Relaxed structures from a DFT study of the reaction Zn* + In(CH3)3(g) → [1 In in Zn's place, with 1 CH3 adsorbed]* + Zn(CH3)2(g) at a top Zn atom (originally bonded to 3 O) on bare wurtzite ZnO(10-10)

They can include metastable forms and reference structures, such as a clean host or a free molecule. Learned potentials proposed many of the starting structures, and made any amorphous part.

A slab (CH3InO64Zn63), relaxed in r2SCAN+rVV10 with the first 64 atoms held:
132
Lattice="12.232 0 0 -5.4269 10.9622 0 0 0 30" pbc="T T F"
O 2.527 0.332 6
O 8.643 0.332 6
O 4.228 3.072 6
O 10.344 3.072 6
O -0.187 5.813 6
O 5.929 5.813 6
O 1.514 8.554 6
O 7.63 8.554 6
Zn 0.992 1.289 6.344
Zn 7.108 1.289 6.344
Zn 2.693 4.03 6.344
Zn 8.809 4.03 6.344
Zn -1.722 6.77 6.344
Zn 4.394 6.77 6.344
Zn -0.02 9.511 6.344
Zn 6.096 9.511 6.344
Zn 3.892 1.382 6.815
Zn 10.008 1.382 6.815
Zn -0.522 4.123 6.815
Zn 5.593 4.123 6.815
Zn 1.179 6.863 6.815
Zn 7.295 6.863 6.815
Zn -3.236 9.604 6.815
Zn 2.88 9.604 6.815
O 5.562 0.35 6.964
O 11.678 0.35 6.964
O 1.147 3.091 6.964
O 7.263 3.091 6.964
O 2.848 5.832 6.964
O 8.964 5.832 6.964
O -1.566 8.572 6.964
O 4.55 8.572 6.964
O 3.349 1.715 8.765
O 9.465 1.715 8.765
O -1.066 4.455 8.765
O 5.05 4.455 8.765
O 0.635 7.196 8.765
O 6.751 7.196 8.765
O -3.779 9.936 8.765
O 2.336 9.936 8.765
Zn 6.102 0.01 8.878
Zn 12.218 0.01 8.878
Zn 1.687 2.75 8.878
Zn 7.803 2.75 8.878
Zn 3.389 5.491 8.878
Zn 9.505 5.491 8.878
Zn -1.026 8.231 8.878
Zn 5.09 8.231 8.878
Zn 3.021 0.02 9.675
Zn 9.136 0.02 9.675
Zn 4.722 2.76 9.675
Zn 10.838 2.76 9.675
Zn 0.307 5.501 9.675
Zn 6.423 5.501 9.675
Zn 2.008 8.242 9.675
Zn 8.124 8.242 9.675
O 0.285 1.722 9.758
O 6.401 1.722 9.758
O 1.986 4.463 9.758
O 8.102 4.463 9.758
O -2.428 7.203 9.758
O 3.688 7.203 9.758
O -0.727 9.944 9.758
O 5.389 9.944 9.758
O 2.49 0.322 11.572
O 8.607 0.35 11.559
Zn 0.828 1.386 11.636
Zn 6.929 1.392 11.643
O 4.19 3.092 11.556
O 10.305 3.088 11.557
Zn 2.512 4.135 11.643
Zn 8.624 4.127 11.637
O -0.218 5.829 11.558
O 5.918 5.845 11.572
Zn -1.896 6.872 11.634
Zn 4.228 6.864 11.636
O 1.48 8.576 11.557
O 7.595 8.572 11.558
Zn -0.196 9.622 11.637
Zn 5.923 9.61 11.636
Zn 3.888 1.374 12.426
Zn 10.01 1.377 12.436
Zn -0.527 4.118 12.436
Zn 5.596 4.125 12.426
Zn 1.179 6.864 12.436
Zn 2.882 9.599 12.437
O 11.676 0.347 12.544
O 8.963 5.821 12.532
Zn 7.32 6.887 12.493
O -1.564 8.568 12.532
O 4.545 8.565 12.544
Zn -3.25 9.567 12.493
O 5.557 0.349 12.561
O 1.138 3.085 12.551
O 7.256 3.084 12.56
O 2.843 5.832 12.551
O 3.348 1.733 14.339
O -1.084 4.465 14.345
O 5.035 4.451 14.339
O 0.621 7.211 14.345
O 9.473 1.704 14.353
O 6.783 7.193 14.394
O -3.761 9.912 14.395
O 2.351 9.936 14.355
Zn 0.004 0.024 14.469
Zn 6.107 0.004 14.508
Zn 7.808 2.744 14.507
Zn 1.676 2.763 14.501
Zn 3.371 5.492 14.501
Zn 9.472 5.511 14.464
Zn -1.06 8.249 14.464
Zn 5.084 8.206 14.469
Zn 6.584 5.373 14.949
Zn -2.218 10.898 14.95
Zn 4.907 2.648 14.956
Zn -1.221 2.664 14.965
Zn 0.459 5.409 14.961
Zn 2.175 8.131 14.966
Zn 3.916 10.856 14.957
O 0.313 1.704 15.319
O 6.438 1.697 15.326
O 8.134 4.443 15.318
O 1.995 4.456 15.318
O -2.423 7.198 15.268
O 3.717 7.183 15.319
O -0.698 9.921 15.319
O 5.457 9.9 15.286
In 8.119 8.247 15.72
C 7.369 8.701 17.669
H 6.374 8.269 17.758
H 7.288 9.783 17.758
H 8.03 8.301 18.434
